Relaxed surfaces of PtS (P42/mmc)

Miller indices refer to the conventional cell with roughly a = 3.5 Å, c = 6.1 Å. A slab's termination, or an adsorbate's site, needn't be the most stable one. Unless it was free, the lattice is the bulk crystal's, which may come from another functional.

A (101) slab (10 Pt and 10 S atoms), relaxed in r2SCAN:
20
Lattice="3.4952 0 0 0 7.0408 0 0 0 27.8737" pbc="T T F"
S 0 3.925 7.189
Pt 0 1.829 7.98
Pt 1.748 5.222 7.992
S 0 6.608 8.628
S 0 2.248 10.163
Pt 1.748 3.604 10.837
Pt 0 0.067 10.902
S 0 4.918 11.651
S 0 0.512 13.189
Pt 1.748 1.835 13.937
Pt 0 5.356 13.937
S 0 3.159 14.685
S 0 5.794 16.222
Pt 1.748 0.067 17.037
Pt 0 3.604 16.971
S 0 1.423 17.71
S 0 4.104 19.246
Pt 0 1.842 19.894
Pt 1.748 5.49 19.881
S 0 6.787 20.685

A (102) slab (28 Pt and 28 S atoms), relaxed in r2SCAN with the first 24 atoms held:
56
Lattice="6.9905 0 0 0 9.2857 0 0 0 29.1742" pbc="T T F"
S 0 0.386 11.711
S 3.495 0.386 11.711
S 0 5.029 11.711
S 3.495 5.029 11.711
Pt 0 7.35 11.711
Pt 3.495 7.35 11.711
Pt 1.748 1.392 12.862
Pt 5.243 1.392 12.862
S 0 2.398 14.012
S 3.495 2.398 14.012
Pt 0 4.719 14.012
Pt 3.495 4.719 14.012
S 0 7.04 14.012
S 3.495 7.04 14.012
Pt 1.748 8.046 15.162
Pt 5.243 8.046 15.162
Pt 0 2.088 16.313
Pt 3.495 2.088 16.313
S 0 4.409 16.313
S 3.495 4.409 16.313
S 0 9.052 16.313
S 3.495 9.052 16.313
Pt 1.748 5.415 17.463
Pt 5.243 5.415 17.463
S 4.147 1.01 7.132
S 6.339 1.01 7.132
S 0.003 5.559 7.155
S 3.492 5.559 7.155
Pt 3.77 3.326 7.274
Pt 6.716 3.326 7.274
Pt 5.243 6.541 8.335
Pt 1.748 6.553 8.329
Pt 3.66 0.692 9.416
Pt 6.826 0.692 9.416
S 3.517 7.636 9.406
S 6.969 7.636 9.406
S 3.52 2.982 9.456
S 6.965 2.982 9.456
Pt 1.748 4.033 10.52
Pt 5.243 4.052 10.543
S 0 6.465 18.518
S 3.495 6.465 18.518
S 0 1.84 18.656
S 3.495 1.84 18.656
Pt 0 8.736 18.677
Pt 3.495 8.736 18.677
Pt 1.748 3.047 19.677
Pt 5.243 3.047 19.677
Pt 0.001 6.387 20.722
Pt 3.495 6.387 20.722
S 0 4.109 20.811
S 3.495 4.109 20.811
Pt 1.748 8.663 20.842
Pt 5.243 8.661 20.843
S 0 8.217 22.203
S 3.495 8.217 22.203

A (100) slab (16 Pt and 16 S atoms), relaxed in r2SCAN:
32
Lattice="3.4952 0 0 0 12.224 0 0 0 28.201" pbc="T T F"
S 0 4.59 7.233
S 0 7.634 7.233
Pt 1.748 6.112 7.393
Pt 0 3.123 8.923
Pt 0 9.101 8.923
Pt 1.748 6.112 10.426
S 0 1.517 10.624
S 0 4.593 10.592
S 0 7.631 10.592
S 0 10.707 10.624
Pt 1.748 0 10.714
Pt 0 3.078 12.347
Pt 0 9.146 12.347
Pt 1.748 0 14.017
S 0 1.528 14.069
S 0 4.584 14.132
S 0 7.64 14.132
S 0 10.696 14.069
Pt 1.748 6.112 14.184
Pt 0 3.034 15.854
Pt 0 9.19 15.854
Pt 1.748 6.112 17.487
S 0 1.519 17.609
S 0 4.595 17.577
S 0 7.629 17.577
S 0 10.705 17.609
Pt 1.748 0 17.775
Pt 0 2.989 19.278
Pt 0 9.235 19.278
Pt 1.748 0 20.808
S 0 1.522 20.968
S 0 10.702 20.968

A (112) slab (14 Pt and 14 S atoms), relaxed in r2SCAN:
28
Lattice="4.943 0 0 0 7.8607 0 0 0 25.7502" pbc="T T F"
S 0.068 1.107 7.145
S 2.403 5.038 7.145
Pt 1.375 3.035 7.416
Pt 1.097 6.965 7.416
Pt 3.659 1.625 8.975
Pt 3.756 5.556 8.975
S 4.912 3.551 9.056
S 2.503 7.481 9.056
Pt 1.274 0.023 10.972
S 2.461 2.011 10.954
Pt 1.198 3.953 10.972
S 0.01 5.941 10.954
S 0.007 0.456 12.875
Pt 3.707 2.421 12.875
S 2.465 4.386 12.875
Pt 3.707 6.351 12.875
Pt 1.274 0.889 14.778
S 0.01 2.831 14.796
Pt 1.198 4.819 14.778
S 2.461 6.762 14.796
S 2.503 1.292 16.695
S 4.912 5.222 16.695
Pt 3.756 3.217 16.775
Pt 3.659 7.147 16.775
Pt 1.097 1.807 18.334
Pt 1.375 5.738 18.334
S 2.403 3.735 18.605
S 0.068 7.665 18.605
